Sc3Tl2InSe6 (C2/m)

Sc3Tl2InSe6 was built from ScInTe2 (R-3m; itself a constructed crystal) by replacing 66.7% of the In by Tl in an ordered pattern, then replacing Te by Se.

The geometry is from r2SCAN (our DFT code, 500 eV cutoff) under symmetry constraints. Single-point runs followed with the hybrid HSE06 (VASP). Values from PBEsol (our DFT code) follow a separate relaxation.

Computing times, on virtual CPUs of a shared AMD EPYC server
Method | k-points | One run
r2SCAN (our DFT code) | 4×4×3 | 68 s on 1 CPU
r2SCAN (VASP) | 4×4×3 | not given
PBEsol (our DFT code) | 4×4×3 | 35 s on 1 CPU
MS0 (VASP) | 4×4×3 | not given
r2SCAN+rVV10 (our DFT code) | 4×4×3 | 37 s on 1 CPU
HISS (our DFT code) | 3×3×2 | 85 s on 2 CPUs
HSE06 (VASP) | 3×3×2 | not given
One run is the wall time to compute the 12-atom cell from scratch, at fixed geometry with those k-points, plus any analysis of its bands, orbitals and charges, which differs between methods. Semilocal runs correct the energies, forces and stresses of HISS (our DFT code) and HSE06 (VASP) for a coarse k-mesh, and a single run's time leaves them out.

Spin-orbit coupling is left out of the properties listed below, though the crystal holds Tl. The HSE06 k-mesh is coarse, which can put its gap about 0.1 eV off.

The crystal is monoclinic (C2/m). Its primitive cell in POSCAR format:
Sc3Tl2InSe6
1.0
0 6.8379 -0.0002
5.9219 3.419 -0.0004
-1.9736 -1.1394 -7.6902
Sc Tl In Se
3 2 1 6
Direct
0.9997 0.0001 0
0.3333 0.3333 0
0.6669 0.6665 0
0 0.5 0.5
0.6666 0.1667 0.5
0.3333 0.8333 0.5
0.6648 0.4003 0.1955
0.0019 0.7318 0.1955
0.3333 0.0634 0.1957
0.0019 0.2663 0.8045
0.3333 0.6033 0.8043
0.6648 0.9349 0.8045

Sc has 6 Se at 2.73 to 2.74 Å; Tl has 6 Se at 3.27 Å; In has 6 Se at 3.26 Å.

Band gap (eV): r2SCAN gives 0.69, HSE06 gives 0.88, PBEsol gives 0.14
Formation energy (eV/atom): r2SCAN gives −1.433, PBEsol gives −1.226
Volume per atom (Å³): r2SCAN gives 25.95, PBEsol gives 24.74
Bulk modulus (GPa): PBEsol gives 49
Harmonic-mean electron mass (m_e): HSE06 gives 0.823
Harmonic-mean hole mass (m_e): r2SCAN gives 0.24, HSE06 gives 0.23

In r2SCAN the gap is indirect; the valence edge is mainly Se p; the conduction edge is mainly Sc d.

At 0 K, r2SCAN finds a vibration that is very soft or unstable, though PBEsol finds no imaginary vibration at the zone centre.